Relaxed point defects in MgAs2 (I4122)

Each is one defect in a periodic cell, named by the atoms that it adds and removes. Nearby atoms may have rearranged, and its site needn't be the most stable one. Unless it was free, the lattice is the bulk crystal's, which may come from another functional.

Na in place of one Mg atom (As32Mg15Na, charge +1), loosely relaxed in r2SCAN:
48
Lattice="-7.9448 7.9448 0 -7.9448 -7.9448 0 -7.9448 0 9.2043" pbc="T T T"
Mg -7.986 -0.005 0.012
Na -9.281 -6.276 0.257
As -3.691 -2.323 0.543
As -11.413 -2.005 0.531
As -4.362 1.921 0.524
As -12.426 1.833 0.651
Mg -7.891 3.801 1.096
Mg -7.683 -3.702 1.18
As -9.842 7.105 1.382
As -9.963 -0.406 1.731
As -14.086 0.377 1.733
As -5.885 0.372 1.656
Mg -11.879 -3.985 2.243
Mg -11.866 3.724 2.399
As -15.52 2.06 2.85
As -8.288 5.815 2.773
As -8.408 -1.873 2.939
As -7.394 1.903 2.878
Mg -3.975 -0.061 3.414
Mg -12.034 0.017 3.424
As -13.807 -4.456 3.963
As -9.972 -3.392 4.031
As -13.949 3.609 4.049
As -9.829 4.362 3.997
Mg -15.788 -0.086 4.468
Mg -7.897 0.022 4.719
As -12.257 -5.983 5.108
As -12.375 2.049 5.124
As -11.331 5.956 5.123
As -11.397 -1.85 5.327
Mg -16.154 3.351 5.492
Mg -15.775 -4.011 5.726
As -13.871 0.456 6.246
As -13.779 -7.527 6.298
As -17.75 -0.442 6.29
As -9.876 -0.307 6.536
Mg -11.902 -3.976 6.846
Mg -11.83 3.986 6.873
As -15.323 -5.989 7.375
As -16.206 -1.975 7.441
As -15.361 1.952 7.513
Mg -19.793 -0.024 8.033
Mg -12.072 -0.199 8.057
As -16.583 6.454 8.353
As -13.821 -4.501 8.617
As -17.752 -3.482 8.609
As -13.812 3.506 8.601
As -17.828 4.291 8.561

Na in place of one Mg atom (As32Mg15Na, charge +3), loosely relaxed in r2SCAN:
48
Lattice="-7.9448 7.9448 0 -7.9448 -7.9448 0 -7.9448 0 9.2043" pbc="T T T"
Mg -7.806 -0.042 0.002
As -3.277 -1.75 0.396
As -11.435 -1.828 0.619
As -12.433 2.083 0.573
As -4.402 2.199 0.609
Mg -8.058 3.803 1.062
Mg -8.121 -4.071 1.172
As -5.852 0.551 1.707
As -9.79 -0.434 1.789
As -9.842 7.458 2.078
Mg -11.898 4.182 2.151
Mg -12.259 -3.677 2.294
As -13.763 1.162 2.433
As -16.231 1.45 2.456
As -8.284 -2.004 2.915
As -7.449 1.995 2.892
As -8.326 5.767 2.874
Mg -4.057 0.089 3.577
Mg -11.416 0.271 3.698
As -13.853 3.246 3.776
As -9.985 4.343 4.017
As -13.933 -4.412 4.159
As -9.705 -3.265 4.508
Mg -7.824 0.022 4.603
Mg -15.601 -0.527 4.73
As -11.706 -1.916 5.135
Mg -16.176 2.532 5.056
As -11.429 6.005 5.149
As -12.332 -5.885 5.275
As -12.311 2.134 5.337
Mg -16.018 -4.096 5.837
As -10.022 -0.319 6.185
As -17.812 -0.384 6.286
As -13.897 -7.438 6.401
As -13.828 0.532 6.401
As -8.622 -2.332 6.632
Mg -12.135 -3.85 6.979
Mg -11.993 4.198 6.967
As -15.534 -6.03 7.549
As -16.333 -1.959 7.466
As -15.459 2.018 7.529
Mg -19.795 0.112 8.043
Mg -11.767 0.315 8.078
As -17.867 4.502 8.455
As -17.921 -3.422 8.637
As -13.964 3.647 8.612
As -14.04 -4.401 8.702
Na -15.521 7.341 9.129

Na in place of one Mg atom (As32Mg15Na, charge +2, atomic moments summing to 0.5 μB), relaxed in r2SCAN:
48
Lattice="-7.9448 7.9448 0 -7.9448 -7.9448 0 -7.9448 0 9.2043" pbc="T T T"
Na -9.408 -6.287 0.107
As -12.371 1.895 0.543
As -4.411 1.95 0.504
As -3.702 -2.254 0.551
As -11.418 -1.992 0.572
Mg -7.914 3.802 1.117
Mg -7.741 -3.725 1.158
As -9.823 7.138 1.392
As -5.9 0.38 1.64
As -9.927 -0.417 1.739
As -13.851 0.496 1.823
Mg -11.883 -3.994 2.254
Mg -11.866 3.799 2.36
As -15.503 1.997 2.784
As -8.288 5.824 2.781
As -8.375 -1.898 2.942
As -7.397 1.903 2.886
Mg -4.024 -0.079 3.429
Mg -11.791 0.003 3.563
As -13.802 -4.468 3.975
As -9.943 -3.423 4.021
As -13.946 3.55 3.99
As -9.839 4.366 3.984
Mg -15.853 -0.098 4.489
Mg -7.896 0.016 4.723
As -12.253 -5.998 5.113
As -11.37 5.924 5.116
As -12.389 2.02 5.153
As -11.36 -1.91 5.358
Mg -16.08 3.439 5.513
Mg -15.776 -4.015 5.707
As -13.912 0.44 6.236
As -13.798 -7.512 6.31
As -17.793 -0.465 6.283
As -9.871 -0.346 6.559
Mg -11.876 -4.025 6.859
Mg -11.868 3.984 6.884
As -15.308 -5.969 7.4
As -16.245 -1.994 7.432
As -15.407 1.942 7.501
Mg -12.104 -0.17 8.045
Mg -19.813 -0.08 8.005
As -16.559 6.446 8.375
As -13.827 -4.445 8.626
As -17.791 -3.475 8.617
As -13.871 3.515 8.581
As -17.855 4.323 8.602
Mg -15.911 -0.028 9.196

Ge in place of one As atom (As31GeMg16, charge +1), relaxed in r2SCAN:
48
Lattice="-7.9448 7.9448 0 -7.9448 -7.9448 0 -7.9448 0 9.2043" pbc="T T T"
As -4.407 1.983 0.55
As -11.412 -2.037 0.624
As -3.507 -1.943 0.561
Mg -7.924 -3.943 1.062
Ge -12.837 2.344 1.109
Mg -7.92 3.986 1.161
As -13.821 0.191 1.591
As -9.897 -0.455 1.731
As -5.946 0.45 1.703
As -1.973 -0.42 1.759
Mg -11.907 -4.031 2.31
Mg -11.879 4.356 2.538
As -15.31 1.932 2.715
As -16.332 -1.972 2.896
As -8.368 -2.023 2.855
As -7.482 1.991 2.861
Mg -11.883 -0.04 3.446
Mg -3.981 0.036 3.453
As -13.896 -4.413 4.023
As -9.896 -3.576 3.995
As -13.869 3.507 4.049
As -9.865 4.443 4.127
Mg -7.984 -0.005 4.548
Mg -15.886 0.011 4.591
As -12.387 -5.962 5.184
As -11.435 -2.036 5.158
As -12.358 1.952 5.162
As -11.464 5.995 5.205
Mg -15.801 -3.903 5.796
Mg -15.895 3.966 5.756
As -9.918 -0.482 6.314
As -13.909 0.435 6.311
As -6.012 0.449 6.27
As -17.893 -0.36 6.365
Mg -11.837 -4.011 6.897
Mg -11.884 3.924 6.886
As -15.488 -5.964 7.447
As -16.342 -1.918 7.467
As -15.42 2 7.47
As -16.345 5.934 7.492
Mg -20.084 -0.448 7.907
Mg -11.918 0.009 8.018
As -13.926 -4.409 8.506
As -17.848 -3.521 8.576
As -13.879 3.54 8.623
As -17.88 4.409 8.673
Mg -15.887 0.035 9.202
Mg -8.017 0.019 9.178

Ge in place of one As atom (As31GeMg16, charge +3), relaxed in r2SCAN:
48
Lattice="-7.9448 7.9448 0 -7.9448 -7.9448 0 -7.9448 0 9.2043" pbc="T T T"
As -4.424 1.908 0.462
As -3.387 -1.929 0.584
As -11.662 -1.976 0.689
Mg -7.898 -3.77 1.113
Mg -7.797 4.053 1.066
As -13.778 1.08 1.276
As -10.078 -0.376 1.633
As -1.881 -0.322 1.735
As -5.99 0.477 1.699
Mg -11.716 -4.262 2.27
Mg -11.771 4.222 2.398
Ge -11.564 1.496 2.563
As -16.16 -1.846 2.835
As -15.409 2.147 2.8
As -7.478 2.091 2.811
As -8.511 -1.829 2.875
Mg -3.999 0 3.408
Mg -13.317 -1.596 3.481
As -13.847 -4.367 3.997
As -9.883 -3.506 3.996
As -13.846 3.616 3.991
As -9.71 4.531 4.058
Mg -8.042 0.145 4.55
Mg -16.069 0.254 4.576
As -12.356 1.933 4.976
As -12.31 -5.921 5.136
As -11.354 5.999 5.137
As -11.454 -2.133 5.288
Mg -15.824 4.046 5.723
Mg -15.751 -3.808 5.834
As -13.853 0.341 6.117
As -6.005 0.55 6.204
As -9.976 -0.44 6.262
As -17.889 -0.372 6.424
Mg -11.816 3.922 6.786
Mg -11.761 -4.176 7.067
As -15.374 1.937 7.3
As -8.362 -1.921 7.407
As -15.372 -5.841 7.473
As -16.41 -1.936 7.61
Mg -20.123 -0.425 7.845
Mg -11.943 -0.07 7.969
As -13.831 3.47 8.466
As -17.971 -3.498 8.707
As -17.75 4.474 8.655
As -13.717 -4.82 8.972
Mg -8.052 0.106 9.057
Mg -15.929 0.132 9.178

Ge in place of one As atom (As31GeMg16, charge +2, atomic moments summing to 0.5 μB), relaxed in r2SCAN:
48
Lattice="-7.9448 7.9448 0 -7.9448 -7.9448 0 -7.9448 0 9.2043" pbc="T T T"
As -3.483 -1.946 0.521
As -4.388 1.996 0.543
As -11.426 -1.998 0.631
Mg -8.021 -3.902 1.083
Mg -7.893 3.964 1.144
Ge -13.125 2.393 1.238
As -9.887 -0.43 1.718
As -13.875 0.141 1.705
As -5.924 0.46 1.692
As -1.96 -0.438 1.755
Mg -11.91 -4.016 2.304
Mg -11.884 4.487 2.55
As -15.39 1.92 2.728
As -16.319 -2.002 2.877
As -8.368 -1.996 2.868
As -7.457 1.994 2.861
Mg -3.959 0.077 3.449
Mg -11.836 -0.096 3.465
As -13.882 -4.405 4.029
As -9.888 -3.576 3.979
As -13.851 3.408 4.009
As -9.852 4.397 4.108
Mg -15.844 -0.08 4.609
Mg -7.977 0.021 4.561
As -12.313 1.906 5.142
As -12.378 -5.948 5.205
As -11.416 -2.059 5.185
As -11.449 5.97 5.164
Mg -15.793 -3.905 5.792
Mg -15.929 3.968 5.751
As -9.906 -0.486 6.318
As -17.886 -0.36 6.307
As -13.884 0.428 6.305
As -6.005 0.475 6.291
Mg -11.833 -4.025 6.935
Mg -11.879 3.899 6.856
As -15.392 2.01 7.442
As -15.468 -5.946 7.498
As -16.347 -1.904 7.451
As -16.326 5.926 7.482
Mg -20.057 -0.528 7.822
Mg -11.896 0.029 8.017
As -14.003 -4.288 8.535
As -17.875 -3.485 8.559
As -13.856 3.55 8.602
As -17.85 4.395 8.67
Mg -7.995 -0.019 9.174
Mg -15.871 0.053 9.19

Ge in place of one As atom (As63GeMg32, charge -1), relaxed in r2SCAN:
96
Lattice="7.9448 -7.9448 -9.2043 -7.9448 -7.9448 -9.2043 7.9448 7.9448 -9.2043" pbc="T T T"
As 8.391 -5.955 -24.723
As 4.415 -9.949 -22.415
As 3.522 -5.964 -22.437
Mg 7.941 -3.992 -21.869
As 5.961 -8.393 -21.295
Mg 3.977 -3.972 -20.712
Mg 11.914 -3.974 -20.714
As 8.393 -5.958 -20.125
As 7.504 -1.996 -20.145
Mg 3.978 -7.96 -19.556
As 1.985 -12.369 -18.975
As 1.989 -4.42 -18.982
As 9.934 -4.419 -18.978
As 5.974 -3.551 -18.996
As 4.434 -2.005 -17.86
As 4.434 -9.915 -17.807
As 3.524 -5.959 -17.834
As 12.366 -1.992 -17.83
Mg 0.032 -11.936 -17.274
Mg 0.001 -3.967 -17.255
Mg 7.947 -3.974 -17.256
As 5.975 -8.37 -16.669
As 1.987 -7.501 -16.683
As 5.954 -0.461 -16.691
As 13.902 -0.45 -16.684
As 1.986 0.448 -16.69
As 9.928 0.442 -16.683
Mg 3.978 -3.961 -16.11
As -0.447 -9.939 -15.547
As 0.453 -5.961 -15.533
As 8.393 -5.962 -15.542
As -0.461 -1.997 -15.527
As 7.497 -1.993 -15.532
As 8.393 1.982 -15.532
Mg 3.976 -7.949 -14.954
Mg 3.944 0.032 -14.996
Mg 11.921 -0.02 -14.95
As 1.983 -12.349 -14.372
As -1.986 -11.48 -14.395
As 1.986 -4.418 -14.381
As 9.926 -4.422 -14.385
As -1.998 -3.54 -14.376
As 5.959 -3.529 -14.369
Mg 0.003 -7.96 -13.814
Mg 7.942 -7.929 -13.798
Mg 0.017 0.001 -13.828
Mg 7.937 -0.008 -13.808
As 4.415 -1.973 -13.251
As -3.516 -9.94 -13.238
As 4.429 -9.926 -13.225
As -4.43 -5.963 -13.237
As 3.523 -5.954 -13.231
As 3.514 1.99 -13.227
Mg -0.009 -3.969 -12.654
Mg 7.961 -3.978 -12.634
Mg 7.946 3.983 -12.649
As -1.978 -8.405 -12.088
As 5.96 -8.387 -12.065
As 1.985 -7.496 -12.08
As 5.948 -0.437 -12.085
As 1.98 0.446 -12.076
As 9.929 0.441 -12.08
Mg -4.001 -4.007 -11.466
Mg 3.977 -3.957 -11.512
As 0.448 -5.958 -10.931
As 8.389 -5.967 -10.945
As -0.449 -1.982 -10.931
As 7.484 -1.976 -10.938
As 8.398 1.985 -10.929
As 7.498 5.965 -10.917
Mg 3.974 -7.946 -10.35
Mg 3.968 0.001 -10.359
Mg -3.953 -7.907 -10.348
As 1.984 -4.419 -9.778
As -1.994 -3.516 -9.769
As 5.956 -3.527 -9.778
As 5.957 4.415 -9.781
Mg -7.912 -7.931 -9.188
Mg -0.017 -7.946 -9.208
Mg 0.003 -0.002 -9.206
Mg 7.947 -0.009 -9.207
Ge -4.337 -5.958 -8.63
As 3.519 -5.959 -8.63
As 4.422 -1.984 -8.632
As 3.529 1.986 -8.63
Mg -0.019 -3.975 -8.05
As 5.959 -0.448 -7.476
As 1.988 0.443 -7.483
Mg -3.952 -4.014 -6.91
Mg 3.975 -3.974 -6.908
Mg 3.969 3.968 -6.899
As -0.441 -1.977 -6.319
Mg 3.968 -0.002 -5.748
As 1.986 -4.425 -5.176
As -1.98 -3.517 -5.169
As 1.981 0.428 -2.884

Ge in place of one As atom (As63GeMg32, atomic moments summing to 0.4 μB), relaxed in r2SCAN:
96
Lattice="7.9448 -7.9448 -9.2043 -7.9448 -7.9448 -9.2043 7.9448 7.9448 -9.2043" pbc="T T T"
As 8.407 -5.99 -24.781
As 4.419 -9.935 -22.426
As 3.523 -5.968 -22.433
Mg 7.947 -3.975 -21.865
As 5.965 -8.392 -21.291
Mg 3.976 -3.99 -20.708
As 8.397 -5.957 -20.137
As 7.489 -1.988 -20.139
Mg 3.978 -7.94 -19.569
As 1.974 -12.355 -19.026
As 1.989 -4.422 -18.974
As 9.934 -4.418 -18.985
As 5.962 -3.54 -18.986
Mg 0 -7.957 -18.404
Mg 7.937 -0.003 -18.407
As 4.437 -9.911 -17.831
As 3.523 -5.966 -17.829
As 4.435 -2.008 -17.813
As 12.358 -1.996 -17.831
Mg 0.014 -11.925 -17.282
Mg -0.004 -3.98 -17.251
Mg 7.95 -3.972 -17.256
As 5.975 -8.378 -16.67
As 1.985 -7.507 -16.675
As 13.891 -0.462 -16.67
As 5.961 -0.449 -16.672
As 1.985 0.355 -16.721
As 9.924 0.442 -16.681
Mg 3.97 -3.991 -16.088
Mg 4.018 -11.794 -16.017
As -0.444 -9.946 -15.535
As 0.443 -5.971 -15.528
As 8.404 -5.961 -15.535
As -0.46 -2.002 -15.526
As 7.501 -1.992 -15.528
As 8.394 1.982 -15.526
Mg 3.958 0 -14.969
Mg 11.907 -0.012 -14.951
Mg 3.977 -7.939 -14.95
As 1.986 -12.383 -14.392
As -1.985 -11.484 -14.385
As 1.975 -4.428 -14.374
As 9.937 -4.426 -14.375
As -1.999 -3.538 -14.374
As 5.959 -3.529 -14.377
Mg -0.015 -7.956 -13.8
Mg 7.936 -7.936 -13.805
Mg 0.008 -0.007 -13.824
Mg 7.935 -0.003 -13.801
As -3.524 -9.943 -13.23
As 4.428 -9.926 -13.215
As -4.416 -5.963 -13.226
As 3.513 -5.962 -13.222
As 4.415 -1.987 -13.238
As 3.522 1.982 -13.233
Mg -0.01 -3.974 -12.649
Mg 7.951 -3.967 -12.649
Mg 7.981 3.978 -12.625
As -2.005 -8.394 -12.064
As 5.959 -8.378 -12.065
As 1.974 -7.507 -12.076
As 5.943 -0.441 -12.08
As 1.98 0.442 -12.085
As 9.925 0.44 -12.077
Mg -3.97 -3.977 -11.5
Mg 3.967 -3.969 -11.504
Mg 3.978 3.962 -11.506
As 0.444 -5.961 -10.924
As 8.365 -5.96 -10.937
As -0.449 -1.985 -10.928
As 7.484 -1.977 -10.939
As 8.398 1.979 -10.916
As 7.486 5.963 -10.92
Mg 3.964 -0.006 -10.353
Mg -4.039 -8.036 -10.349
Mg 3.961 -7.949 -10.346
As 1.981 -4.422 -9.772
As -1.988 -3.526 -9.771
As 5.954 -3.527 -9.783
As 5.955 4.412 -9.773
Mg 7.914 -7.935 -9.2
Mg 0.006 -0.001 -9.208
As 3.518 -5.961 -8.626
As 4.425 -1.989 -8.625
As 3.525 1.985 -8.633
Ge -4.474 -5.863 -8.506
Mg -0.008 -3.979 -8.045
As 5.961 -0.454 -7.466
As 1.99 0.441 -7.482
Mg 3.972 -3.977 -6.905
Mg 3.971 3.965 -6.902
As -0.426 -1.975 -6.328
Mg 3.968 -0.007 -5.748
As 1.991 -4.427 -5.173
As -1.943 -3.501 -5.132
As 1.972 0.451 -2.878

Sn in place of one As atom (As31Mg16Sn, charge +1), loosely relaxed in r2SCAN:
48
Lattice="-7.9448 7.9448 0 -7.9448 -7.9448 0 -7.9448 0 9.2043" pbc="T T T"
Mg -7.92 0.02 0.004
As -3.482 -1.935 0.521
As -11.399 -2.057 0.624
As -4.376 1.973 0.554
Mg -7.926 -4.014 1.083
Sn -12.485 2.341 1.164
Mg -7.909 3.971 1.166
As -13.845 0.123 1.627
As -9.88 -0.481 1.732
As -5.911 0.434 1.709
As -9.889 7.496 1.766
Mg -11.901 -4.026 2.317
As -15.377 1.82 2.723
Mg -12.02 4.764 2.7
As -8.334 -2.046 2.85
As -16.35 -2.027 2.932
As -7.458 1.973 2.857
Mg -11.894 -0.114 3.444
Mg -3.909 0.128 3.466
As -13.897 -4.405 4.019
As -9.869 -3.59 3.987
As -13.889 3.41 3.974
As -9.908 4.39 4.145
Mg -7.959 -0.02 4.542
Mg -15.887 -0.035 4.617
As -12.341 1.919 5.136
As -12.389 -5.934 5.209
As -11.406 -2.059 5.164
As -11.485 5.997 5.225
Mg -15.875 3.946 5.745
Mg -15.806 -3.906 5.801
As -9.887 -0.501 6.302
As -13.888 0.415 6.306
As -6.013 0.475 6.282
As -17.917 -0.339 6.38
Mg -11.858 -3.986 6.926
Mg -11.855 3.882 6.881
As -16.352 -1.906 7.448
As -15.454 -5.931 7.489
As -15.39 1.988 7.47
As -16.305 5.926 7.485
Mg -20.137 -0.517 7.908
Mg -11.888 0.021 7.997
As -13.915 -4.334 8.534
As -17.828 -3.523 8.574
As -13.854 3.531 8.628
As -17.851 4.409 8.667
Mg -7.979 0.014 9.177

Sn in place of one As atom (As31Mg16Sn, charge +3), relaxed in r2SCAN:
48
Lattice="-7.9448 7.9448 0 -7.9448 -7.9448 0 -7.9448 0 9.2043" pbc="T T T"
As -3.532 -2.141 0.635
As -11.395 -1.991 0.569
As -4.319 1.889 0.586
Mg -7.995 -4.165 1.05
Mg -7.82 3.915 1.116
As -13.785 0.748 1.277
As -9.809 -0.473 1.681
As -5.919 0.395 1.717
As -9.908 7.387 1.683
Sn -11.515 3.251 2.185
Mg -11.923 -3.984 2.273
As -8.325 -2.091 2.815
Mg -5.491 -2.11 2.813
As -15.376 1.845 2.801
As -8.367 5.896 2.838
As -7.476 1.933 2.854
Mg -11.887 -0.081 3.293
Mg -3.676 0.337 3.43
As -13.931 -4.426 3.985
As -9.864 -3.657 3.956
As -13.848 3.374 3.993
As -9.918 4.462 4.076
Mg -8.079 -0.034 4.541
Mg -15.842 -0.101 4.598
As -11.436 -2.139 5.122
As -12.243 1.877 5.118
As -11.549 5.991 5.069
As -12.45 -5.948 5.215
Mg -15.895 3.872 5.746
Mg -15.844 -3.994 5.773
As -6.058 0.397 6.207
As -9.934 -0.607 6.32
As -17.944 -0.373 6.27
As -13.806 0.348 6.261
Mg -11.864 3.927 6.817
Mg -11.888 -4.148 7.024
As -16.378 -1.945 7.365
As -15.309 1.913 7.422
As -15.466 -6.018 7.47
As -16.349 5.811 7.497
Mg -20.08 -0.29 7.914
Mg -11.878 -0.095 8.041
As -17.854 -3.514 8.537
As -13.783 3.434 8.607
As -17.852 4.253 8.678
As -13.723 -5.125 8.991
Mg -7.994 -0.089 9.114
Mg -15.827 -0.033 9.122

Sn in place of one As atom (As31Mg16Sn, charge +2, atomic moments summing to 0.4 μB), loosely relaxed in r2SCAN:
48
Lattice="-7.9448 7.9448 0 -7.9448 -7.9448 0 -7.9448 0 9.2043" pbc="T T T"
As -3.547 -2.118 0.62
As -11.387 -1.962 0.552
As -4.297 1.897 0.583
Mg -7.904 -4.174 0.98
Mg -7.869 3.908 1.104
As -13.786 0.395 1.5
As -9.808 -0.469 1.705
As -5.905 0.403 1.713
As -9.888 7.371 1.675
Sn -11.596 3.191 2.12
Mg -11.92 -3.953 2.257
As -15.36 1.81 2.749
As -8.307 -2.108 2.796
As -7.476 1.929 2.848
As -8.36 5.872 2.845
Mg -5.46 -2.099 2.853
Mg -11.922 -0.145 3.342
Mg -3.635 0.322 3.439
As -9.851 -3.663 3.944
As -13.912 -4.447 3.985
As -13.861 3.35 3.966
As -9.945 4.433 4.042
Mg -8.049 -0.035 4.543
Mg -15.859 -0.1 4.587
As -11.4 -2.128 5.109
As -12.237 1.895 5.129
As -11.56 5.96 5.074
As -12.422 -5.959 5.203
Mg -15.908 3.851 5.744
Mg -15.853 -4.011 5.773
As -6.025 0.374 6.218
As -9.908 -0.607 6.324
As -18 -0.372 6.291
As -13.814 0.378 6.258
Mg -11.874 3.945 6.842
Mg -11.984 -4.038 6.963
As -16.392 -1.934 7.338
As -15.345 1.909 7.435
As -15.448 -6.039 7.463
As -16.337 5.801 7.497
Mg -11.868 -0.084 8.032
Mg -20.149 0.065 8.147
As -17.849 -3.498 8.54
As -13.801 3.411 8.619
As -17.892 4.266 8.644
As -13.679 -4.938 8.797
Mg -15.836 -0.052 9.13
Mg -15.859 7.82 9.143

Sn in place of one As atom (As63Mg32Sn, charge -1), relaxed in r2SCAN:
96
Lattice="7.9448 -7.9448 -9.2043 -7.9448 -7.9448 -9.2043 7.9448 7.9448 -9.2043" pbc="T T T"
As 8.395 -5.958 -24.72
As 4.417 -9.941 -22.42
As 3.524 -5.97 -22.444
Mg 7.934 -4.005 -21.864
As 5.965 -8.382 -21.306
Mg 3.99 -3.989 -20.718
As 8.399 -5.958 -20.119
As 7.519 -2.008 -20.146
Mg 3.983 -7.948 -19.568
As 1.946 -12.283 -19.042
As 1.996 -4.419 -18.983
As 9.945 -4.419 -18.977
As 5.995 -3.579 -19.008
Mg 0.01 -7.959 -18.412
As 4.451 -2.042 -17.868
As 4.449 -9.878 -17.8
As 3.53 -5.959 -17.835
As 12.371 -1.99 -17.831
Mg 0.037 -11.947 -17.283
Mg 0.009 -3.961 -17.256
Mg 7.96 -3.977 -17.257
As 5.995 -8.343 -16.659
As 1.995 -7.501 -16.683
As 5.954 -0.484 -16.696
As 13.905 -0.45 -16.681
As 9.92 0.444 -16.686
As 1.946 0.361 -16.627
Mg 3.984 -3.973 -16.1
Mg 3.992 -11.819 -16.023
As -0.441 -9.954 -15.555
As 0.455 -5.961 -15.54
As 8.401 -5.962 -15.55
As -0.46 -2.002 -15.524
As 7.502 -2.007 -15.526
As 8.385 1.981 -15.532
Mg 3.955 0.028 -14.978
Mg 11.92 -0.021 -14.959
Mg 3.988 -7.931 -14.949
As 1.978 -12.353 -14.353
As -1.977 -11.503 -14.41
As 1.984 -4.419 -14.381
As 9.932 -4.425 -14.388
As -2.002 -3.542 -14.375
As 5.963 -3.539 -14.36
Mg 0.029 -7.971 -13.834
Mg 7.934 -7.914 -13.804
Mg 0.032 -0.006 -13.831
Mg 7.935 -0.013 -13.809
As -3.505 -9.959 -13.256
As 4.44 -9.907 -13.208
As -4.423 -5.967 -13.244
As 3.524 -5.948 -13.225
As 4.416 -1.98 -13.249
As 3.521 1.994 -13.222
Mg -0.01 -3.963 -12.655
Mg 7.976 -3.971 -12.632
Mg 7.973 3.994 -12.63
As -1.951 -8.43 -12.123
As 5.969 -8.363 -12.052
As 1.985 -7.49 -12.078
As 5.944 -0.434 -12.088
As 9.927 0.444 -12.082
As 1.985 0.45 -12.073
Mg -3.99 -4.003 -11.485
Mg 3.977 -3.955 -11.505
Mg 3.978 3.976 -11.506
As 0.44 -5.956 -10.933
As 8.392 -5.965 -10.95
As -0.444 -1.967 -10.939
As 7.485 -1.97 -10.943
As 8.4 1.986 -10.924
As 7.503 5.98 -10.912
Mg -3.953 -8.046 -10.441
Mg 3.971 0.001 -10.358
Mg 3.973 -7.944 -10.346
As 1.977 -4.42 -9.777
As -1.994 -3.492 -9.764
As 5.96 -3.526 -9.781
As 5.967 4.422 -9.782
Mg -7.908 -7.92 -9.18
Mg -0.027 -7.944 -9.213
Mg 0.015 0.001 -9.207
Sn -4.198 -5.958 -8.631
As 3.514 -5.959 -8.631
As 4.427 -1.986 -8.634
As 3.541 1.986 -8.631
Mg -0.028 -3.976 -8.046
As 5.968 -0.454 -7.476
As 1.999 0.443 -7.485
Mg 3.974 -3.976 -6.913
Mg 3.972 3.969 -6.901
As -0.427 -1.965 -6.319
Mg 3.977 -0.007 -5.753
As 1.987 -4.431 -5.18
As -1.952 -3.491 -5.135
As 1.977 0.432 -2.905

Sn in place of one As atom (As63Mg32Sn, atomic moments summing to 0.4 μB), relaxed in r2SCAN:
96
Lattice="7.9448 -7.9448 -9.2043 -7.9448 -7.9448 -9.2043 7.9448 7.9448 -9.2043" pbc="T T T"
As 8.383 -5.996 -24.771
As 4.41 -9.928 -22.435
As 3.511 -5.973 -22.445
Mg 7.929 -3.985 -21.861
As 5.959 -8.382 -21.307
Mg 3.949 -11.902 -20.715
Mg 3.989 -4.013 -20.715
As 8.394 -5.956 -20.13
As 7.499 -1.992 -20.147
Mg 3.975 -7.925 -19.589
As 1.927 -12.254 -19.052
As 1.994 -4.417 -18.976
As 9.936 -4.418 -18.984
As 5.976 -3.548 -18.992
As 4.439 -9.886 -17.85
As 3.529 -5.962 -17.834
As 4.437 -2.033 -17.812
As 12.36 -1.998 -17.842
Mg -0.002 -11.94 -17.284
Mg -0.006 -3.973 -17.26
Mg 7.956 -3.974 -17.255
As 5.981 -8.371 -16.671
As 1.992 -7.508 -16.686
As 5.961 -0.472 -16.671
As 13.887 -0.464 -16.676
As 9.916 0.44 -16.689
As 1.935 0.297 -16.648
Mg 3.973 -4 -16.079
Mg 11.904 -3.975 -16.11
Mg 3.948 -11.629 -15.946
As -0.448 -9.956 -15.545
As 0.45 -5.967 -15.544
As 8.395 -5.965 -15.541
As -0.473 -2.013 -15.526
As 7.501 -2.009 -15.518
As 8.386 1.977 -15.53
Mg 3.989 -7.909 -14.95
Mg 3.948 -0.021 -14.954
Mg 11.905 -0.012 -14.964
As 1.96 -12.393 -14.383
As -1.991 -11.491 -14.395
As 1.969 -4.422 -14.378
As 9.923 -4.423 -14.381
As -2.016 -3.545 -14.376
As 5.956 -3.542 -14.363
Mg 0.021 -7.962 -13.833
Mg 7.926 -7.934 -13.809
Mg 0.013 -0.018 -13.832
Mg 7.924 -0.009 -13.803
As -3.517 -9.947 -13.23
As 4.429 -9.922 -13.228
As -4.431 -5.957 -13.228
As 3.509 -5.949 -13.22
As 4.408 -1.997 -13.235
As 3.513 1.98 -13.237
Mg -0.02 -3.969 -12.658
Mg 7.956 -3.96 -12.636
Mg 7.982 3.984 -12.619
As -1.965 -8.394 -12.108
As 5.954 -8.374 -12.064
As 1.973 -7.499 -12.079
As 5.927 -0.433 -12.086
As 1.974 0.444 -12.082
As 9.914 0.441 -12.082
Mg 3.962 -3.966 -11.497
Mg 3.973 3.962 -11.512
As 0.439 -5.956 -10.931
As 8.359 -5.941 -10.92
As -0.447 -1.969 -10.946
As 7.471 -1.963 -10.943
As 8.398 1.985 -10.914
As 7.49 5.977 -10.918
Mg -4.03 -8.212 -10.48
Mg 3.956 -0.004 -10.354
Mg 3.956 -7.948 -10.346
As 1.971 -4.419 -9.771
As -1.989 -3.507 -9.787
As 5.944 -3.517 -9.784
As 5.956 4.414 -9.789
Mg -0.023 -7.94 -9.207
Mg 7.927 -7.927 -9.188
Mg 0.013 -0.004 -9.211
Mg 7.942 -0.011 -9.202
As 3.511 -5.96 -8.63
Sn -4.295 -5.922 -8.578
As 4.42 -1.982 -8.621
As 3.527 1.985 -8.632
Mg -0.027 -3.986 -8.049
As 5.96 -0.451 -7.463
As 1.99 0.441 -7.48
Mg 3.96 -3.975 -6.911
As -0.439 -1.98 -6.321
Mg 3.97 0.002 -5.746
As 1.979 -4.427 -5.177
As -1.946 -3.521 -5.128
As 1.954 0.468 -2.879
